Relaxed point defects in TbReB4 (Pbam)

Each is one defect in a periodic cell, named by the atoms that it adds and removes. Nearby atoms may have rearranged, and its site needn't be the most stable one. Unless it was free, the lattice is the bulk crystal's, which may come from another functional.

One Tb vacancy (B64Re16Tb15), relaxed in r2SCAN:
95
Lattice="-5.9721 0 7.2315 0 0 -14.4631 0 -11.5528 0" pbc="T T T"
B -0.815 -11.177 -12.685
B -1.266 -9.432 -12.682
B -0.13 -8.011 -12.702
B -0.675 -6.33 -12.656
Tb -0.752 -1.732 -10.854
Re -2.204 -10.571 -10.849
Tb -2.229 -7.52 -10.848
Re -0.786 -4.776 -10.85
B -0.822 -11.184 -9.042
B -3.694 -10.981 -8.986
B -1.287 -9.424 -9.049
B -3.13 -9.335 -9.016
B -0.141 -7.992 -9.046
B -4.277 -7.918 -9.017
B -0.678 -6.322 -9.04
B -3.808 -6.14 -9.045
B -2.166 -5.415 -9.039
B -1.707 -3.645 -9.041
B -2.852 -2.21 -9.035
B -2.32 -0.532 -9.044
Re -2.206 -10.57 -7.232
Tb -2.237 -7.519 -7.232
Re -5.185 -6.774 -7.232
Re -0.789 -4.777 -7.232
Tb -3.738 -4.038 -7.232
Tb -0.764 -1.728 -7.232
Re -3.765 -0.977 -7.232
B -3.694 -10.981 -5.477
B -0.822 -11.184 -5.421
B -1.287 -9.424 -5.414
B -3.13 -9.335 -5.447
B -0.141 -7.992 -5.417
B -4.277 -7.918 -5.446
B -0.678 -6.322 -5.423
B -3.808 -6.14 -5.418
B -2.166 -5.415 -5.424
B -5.294 -5.232 -5.419
B -5.832 -3.561 -5.424
B -1.707 -3.645 -5.422
B -2.852 -2.21 -5.428
B -4.694 -2.118 -5.424
B -2.32 -0.532 -5.419
B -5.157 -0.356 -5.448
Tb -5.22 -9.816 -3.66
Re -2.204 -10.571 -3.614
Tb -2.229 -7.52 -3.616
Re -5.181 -6.774 -3.627
Re -0.786 -4.776 -3.613
Tb -3.736 -4.041 -3.617
Tb -0.752 -1.732 -3.609
Re -3.768 -0.987 -3.624
B -0.815 -11.177 -1.778
B -3.667 -11.009 -1.817
B -1.266 -9.432 -1.781
B -3.119 -9.344 -1.822
B -0.13 -8.011 -1.761
B -4.264 -7.911 -1.816
B -0.675 -6.33 -1.807
B -3.806 -6.143 -1.807
B -2.163 -5.417 -1.805
B -5.293 -5.235 -1.81
B -5.831 -3.563 -1.808
B -1.703 -3.648 -1.804
B -2.85 -2.211 -1.803
B -4.694 -2.126 -1.811
B -2.306 -0.542 -1.805
B -5.154 -0.365 -1.816
Re -2.195 -10.569 0
Tb -5.217 -9.816 0
Tb -2.219 -7.529 0
Re -5.183 -6.784 0
Re -0.773 -4.795 0
Tb -3.75 -4.049 0
Tb -0.743 -1.722 0
Re -3.761 -0.976 0
B -3.667 -11.009 1.817
B -3.119 -9.344 1.822
B -4.264 -7.911 1.816
B -3.806 -6.143 1.807
B -2.163 -5.417 1.805
B -5.293 -5.235 1.81
B -5.831 -3.563 1.808
B -1.703 -3.648 1.804
B -2.85 -2.211 1.803
B -4.694 -2.126 1.811
B -2.306 -0.542 1.805
B -5.154 -0.365 1.816
Re -5.181 -6.774 3.627
Tb -3.736 -4.041 3.617
Re -3.768 -0.987 3.624
Tb -5.22 -9.816 3.66
B -5.294 -5.232 5.419
B -5.832 -3.561 5.424
B -4.694 -2.118 5.424
B -5.157 -0.356 5.448
